Relaxed point defects in SrNdGaO4 (P4/nmm)

Each is one defect in a periodic cell, named by the atoms that it adds and removes. Nearby atoms may have rearranged, and its site needn't be the most stable one. Unless it was free, the lattice is the bulk crystal's, which may come from another functional.

Hf in place of one Ga atom (Ga15HfNd16O64Sr16, charge +1), loosely relaxed in r2SCAN:
112
Lattice="7.7823 7.7823 0 -7.7823 7.7823 0 0 0 12.7538" pbc="T T T"
O -0.98 4.869 0.019
O 2.923 4.869 0.019
O -2.912 6.801 0.018
O 0.972 6.804 0.003
O 4.856 6.802 0.018
O -0.978 8.753 0.004
O 2.921 8.753 0.004
O -2.912 10.705 0.018
O 0.972 10.703 0.002
O 4.856 10.706 0.018
O -0.98 12.638 0.019
O 2.924 12.638 0.019
Nd 0.972 0.971 1.228
Nd -2.919 4.863 1.289
Nd 0.971 4.862 1.263
Nd 4.863 4.862 1.288
Nd -2.92 8.754 1.263
Nd 0.972 8.755 1.255
Nd 4.862 8.754 1.262
Nd 0.972 12.644 1.262
O -0.97 0.972 3.04
O 0.972 2.914 3.042
O -6.81 6.812 3.039
O -4.868 8.755 3.042
O -0.972 4.863 3.06
O 2.916 4.863 3.059
O -2.92 6.81 3.059
O 0.972 6.809 3.051
O 4.864 6.81 3.06
O -0.973 8.755 3.052
O 2.917 8.755 3.052
O -2.92 10.699 3.058
O 0.972 10.7 3.052
O 4.863 10.699 3.059
O -0.972 12.647 3.06
O 2.916 12.646 3.059
Ga -0.973 2.917 3.425
Ga 2.916 2.917 3.425
Ga -4.867 6.811 3.425
Ga -0.971 6.812 3.431
Ga 2.915 6.812 3.431
Ga 6.81 6.811 3.426
Ga -0.971 10.698 3.431
Ga 2.915 10.698 3.431
Sr 0.971 0.973 4.949
Sr -2.92 4.862 4.973
Sr 0.973 4.87 4.994
Sr 4.862 4.862 4.973
Sr -2.913 8.756 4.993
Sr 0.97 8.752 5.003
Sr 4.859 8.756 4.993
Sr 0.973 12.642 4.994
O -0.97 2.915 5.294
O 2.914 2.915 5.294
O -4.869 6.814 5.295
O -0.974 6.809 5.299
O 2.917 6.811 5.299
O 6.813 6.814 5.295
O -0.972 10.7 5.299
O 2.915 10.699 5.299
O 0.976 0.978 7.442
O 0.97 4.865 7.449
O -2.913 8.75 7.449
O 4.851 8.751 7.449
O 0.97 12.631 7.449
O -2.918 4.864 7.451
O 4.865 4.864 7.451
O 0.973 8.755 7.456
Sr -1.056 2.994 7.707
Sr -4.79 6.726 7.708
Sr -0.956 6.823 7.739
Sr 2.899 6.819 7.739
Sr -0.964 10.681 7.739
Sr 2.905 10.685 7.739
Sr -4.785 10.778 7.706
Sr -1.052 14.51 7.708
Ga -2.92 4.861 9.334
Ga 0.972 4.897 9.317
Ga -2.884 8.753 9.317
Ga 0.971 8.751 9.324
Ga 4.826 8.753 9.317
Ga -2.92 12.643 9.334
Ga 0.972 12.606 9.317
Hf 0.972 0.97 9.372
O 0.971 2.981 9.705
O -0.978 4.866 9.696
O 2.922 4.866 9.698
O -2.917 6.803 9.696
O 0.971 6.815 9.707
O 4.859 6.803 9.696
O -4.801 8.753 9.704
O -0.966 8.752 9.708
O 2.908 8.753 9.707
O 6.743 8.753 9.699
O -2.916 10.703 9.698
O 0.971 10.688 9.706
O 4.859 10.703 9.698
O -0.977 12.64 9.698
O 2.921 12.639 9.699
O 0.971 14.524 9.698
Nd -1.013 2.957 11.523
Nd 2.957 2.956 11.524
Nd -4.824 6.768 11.523
Nd -0.966 6.815 11.507
Nd 2.91 6.815 11.507
Nd 6.767 6.767 11.523
Nd -0.967 10.691 11.508
Nd 2.91 10.691 11.507
O 0.972 2.921 12.726
O -4.861 8.753 12.727
O 6.804 8.753 12.724
O 0.972 14.586 12.723

Hf in place of one Ga atom (Ga15HfNd16O64Sr16, charge +1), loosely relaxed in HSE06:
112
Lattice="7.7823 7.7823 0 -7.7823 7.7823 0 0 0 12.7538" pbc="T T T"
O -0.98 4.868 0.02
O 2.923 4.868 0.02
O -2.914 6.802 0.019
O 0.972 6.804 0.001
O 4.858 6.802 0.019
O -0.978 8.753 0.002
O 2.921 8.753 0.002
O -2.914 10.705 0.019
O 0.972 10.703 0.001
O 4.858 10.705 0.019
O -0.98 12.64 0.02
O 2.923 12.64 0.02
Nd 0.972 0.971 1.206
Nd 0.972 4.863 1.243
Nd -2.919 8.754 1.243
Nd 0.972 8.754 1.234
Nd 4.862 8.754 1.243
Nd 0.972 12.644 1.243
Nd -2.92 4.862 1.268
Nd 4.863 4.862 1.268
O -0.971 0.971 3.018
O 0.972 2.915 3.019
O -0.974 4.862 3.036
O 2.918 4.862 3.035
O -6.81 6.811 3.017
O -2.92 6.808 3.035
O 0.972 6.808 3.026
O 4.863 6.808 3.035
O -4.867 8.754 3.02
O -0.974 8.753 3.027
O 2.917 8.753 3.027
O -2.919 10.699 3.034
O 0.972 10.699 3.026
O 4.863 10.7 3.035
O -0.974 12.645 3.036
O 2.918 12.645 3.035
Ga -0.973 2.916 3.412
Ga 2.917 2.916 3.412
Ga -4.866 6.809 3.412
Ga -0.97 6.812 3.42
Ga 2.914 6.812 3.42
Ga 6.81 6.809 3.412
Ga -0.97 10.695 3.42
Ga 2.914 10.695 3.42
Sr 0.971 0.97 4.946
Sr -2.92 4.861 4.963
Sr 0.972 4.87 4.985
Sr 4.862 4.861 4.963
Sr -2.912 8.755 4.985
Sr 0.971 8.752 4.994
Sr 4.856 8.755 4.985
Sr 0.972 12.639 4.984
O -0.972 2.916 5.279
O 2.916 2.916 5.278
O -4.866 6.81 5.279
O -0.975 6.808 5.285
O 2.917 6.809 5.285
O 6.81 6.81 5.279
O -0.973 10.699 5.285
O 2.916 10.698 5.285
O 0.975 0.977 7.469
O -2.919 4.864 7.465
O 0.971 4.867 7.466
O 4.865 4.865 7.465
O -2.914 8.752 7.466
O 0.972 8.755 7.474
O 4.854 8.752 7.465
O 0.971 12.635 7.465
Sr -1.061 3.001 7.706
Sr 3.004 3.003 7.705
Sr -4.782 6.721 7.707
Sr 2.903 6.82 7.75
Sr -0.963 10.685 7.749
Sr 2.905 10.686 7.749
Sr -1.057 14.505 7.707
Sr -0.96 6.821 7.75
Ga -2.92 4.862 9.346
Ga 0.971 4.89 9.333
Ga 4.862 4.862 9.346
Ga -2.892 8.754 9.332
Ga 0.971 8.753 9.341
Ga 4.835 8.754 9.331
Ga 0.971 12.617 9.331
Hf 0.972 0.971 9.373
O -2.919 2.922 9.723
O 0.972 2.967 9.717
O -4.861 4.862 9.724
O -0.979 4.862 9.722
O 2.922 4.862 9.723
O -2.921 6.803 9.722
O 0.972 6.811 9.731
O 4.864 6.803 9.722
O -4.816 8.754 9.717
O -0.971 8.753 9.731
O 2.914 8.754 9.731
O 6.759 8.754 9.714
O -2.92 10.704 9.723
O 0.971 10.696 9.73
O -0.979 12.645 9.723
O 0.972 14.541 9.713
Nd -1.013 2.956 11.547
Nd 2.956 2.956 11.548
Nd -4.826 6.769 11.547
Nd -0.968 6.814 11.528
Nd 2.912 6.814 11.529
Nd 6.769 6.769 11.547
Nd -0.968 10.693 11.529
Nd 2.911 10.693 11.529
O 0.971 2.921 12.728
O -4.861 8.753 12.729
O 6.804 8.753 12.727
O 0.971 14.586 12.727

Hf in place of one Ga atom (Ga15HfNd16O64Sr16, atomic moments summing to 0.7 μB), loosely relaxed in HSE06:
112
Lattice="7.7823 7.7823 0 -7.7823 7.7823 0 0 0 12.7538" pbc="T T T"
O -0.98 4.869 0.02
O 2.923 4.869 0.02
O -2.913 6.802 0.02
O 0.972 6.806 0.002
O 4.857 6.802 0.02
O -0.976 8.753 0.002
O 2.919 8.753 0.002
O -2.913 10.705 0.02
O 0.972 10.701 0.002
O 4.856 10.705 0.02
O -0.98 12.638 0.02
O 2.923 12.638 0.02
Nd 0.971 0.971 1.218
Nd -2.92 4.862 1.283
Nd 0.972 4.861 1.259
Nd 4.862 4.862 1.283
Nd -2.92 8.754 1.259
Nd 0.972 8.754 1.256
Nd 4.864 8.754 1.259
Nd 0.972 12.646 1.259
O -0.969 0.971 3.015
O 0.972 2.913 3.022
O -0.973 4.864 3.033
O 2.918 4.864 3.033
O -6.811 6.811 3.021
O -2.918 6.808 3.039
O 0.972 6.807 3.031
O 4.861 6.808 3.04
O -4.868 8.753 3.015
O -0.974 8.753 3.025
O 2.919 8.753 3.025
O -2.918 10.699 3.039
O 0.971 10.7 3.031
O 4.861 10.699 3.039
O -0.973 12.643 3.033
O 2.918 12.643 3.033
Ga -0.973 2.917 3.402
Ga 2.917 2.916 3.402
Ga -4.865 6.808 3.402
Ga -0.97 6.812 3.412
Ga 2.914 6.812 3.412
Ga 6.809 6.808 3.402
Ga -0.97 10.695 3.412
Ga 2.914 10.695 3.412
Sr 0.971 0.971 4.936
Sr -2.92 4.862 4.952
Sr 0.972 4.868 4.974
Sr 4.862 4.862 4.951
Sr -2.914 8.754 4.974
Sr 0.971 8.753 4.982
Sr 4.858 8.754 4.974
Sr 0.972 12.639 4.974
O -0.972 2.917 5.283
O 2.917 2.916 5.283
O -4.865 6.809 5.283
O -0.972 6.81 5.292
O 2.916 6.81 5.292
O -0.971 10.697 5.292
O 2.915 10.697 5.292
O -0.973 14.59 5.283
O 0.973 0.974 7.461
O -2.92 4.863 7.464
O 0.971 4.872 7.465
O 4.863 4.863 7.464
O -2.912 8.753 7.465
O 0.971 8.754 7.473
O 4.853 8.753 7.464
O 0.971 12.634 7.464
Sr -1.059 3.002 7.7
Sr 3.002 3.003 7.7
Sr -4.781 6.722 7.7
Sr 6.724 6.723 7.701
Sr -0.961 6.821 7.744
Sr 2.904 6.82 7.744
Sr -0.962 10.686 7.744
Sr 2.904 10.686 7.744
Ga -2.92 4.862 9.347
Ga 0.971 4.892 9.332
Ga 4.862 4.862 9.347
Ga -2.89 8.754 9.332
Ga 0.971 8.753 9.342
Ga 4.833 8.754 9.332
Ga 0.971 12.614 9.332
Hf 0.971 0.971 9.377
O -2.92 2.921 9.721
O 0.971 2.971 9.715
O -4.861 4.861 9.72
O -0.978 4.864 9.72
O 2.921 4.863 9.72
O -2.921 6.804 9.72
O 0.971 6.813 9.729
O 4.862 6.804 9.72
O -4.812 8.754 9.717
O -0.97 8.753 9.729
O 2.913 8.754 9.729
O 6.755 8.754 9.716
O -2.92 10.703 9.72
O 0.97 10.694 9.729
O -0.978 12.644 9.72
O 0.972 14.536 9.712
Nd -0.969 6.812 11.533
Nd 2.913 6.812 11.534
Nd -0.969 10.695 11.534
Nd 2.913 10.695 11.534
Nd -1.013 2.956 11.554
Nd 2.957 2.956 11.555
Nd -4.825 6.769 11.554
Nd 6.769 6.769 11.554
O 0.972 2.922 12.727
O -4.86 8.753 12.728
O 6.803 8.753 12.727
O 0.972 14.585 12.727
